Relaxed structures from a DFT study of gaseous RuF(NH2); name: amidofluororuthenium

They can include metastable forms and fragments. An ion may have rearranged or come apart. Learned potentials proposed many of the starting structures.

The neutral form of RuF(NH2) (1 F, 2 H, 1 N and 1 Ru atoms, quintet), relaxed in ωB97X-D3(BJ):
5
pbc="F F F"
Ru 0.824 -0.382 -0.456
F 2.368 -1.104 -1.306
N -0.749 0.35 0.412
H -1.518 -0.194 0.777
H -0.925 1.332 0.573

The cation of RuF(NH2) (1 F, 2 H, 1 N and 1 Ru atoms, charge +1, quartet), relaxed in ωB97X-D3(BJ):
5
pbc="F F F"
Ru 0.38 -0.409 -1.051
F 2.066 -0.882 -0.672
N -0.713 0.302 0.225
H -1.129 -0.277 0.955
H -0.604 1.265 0.544

The anion of RuF(NH2) (1 F, 2 H, 1 N and 1 Ru atoms, charge -1, quartet), relaxed in ωB97X-D3(BJ):
5
pbc="F F F"
Ru 0.833 -0.394 -0.402
F 2.39 -1.123 -1.373
N -0.716 0.334 0.639
H -1.606 -0.145 0.558
H -0.9 1.328 0.578
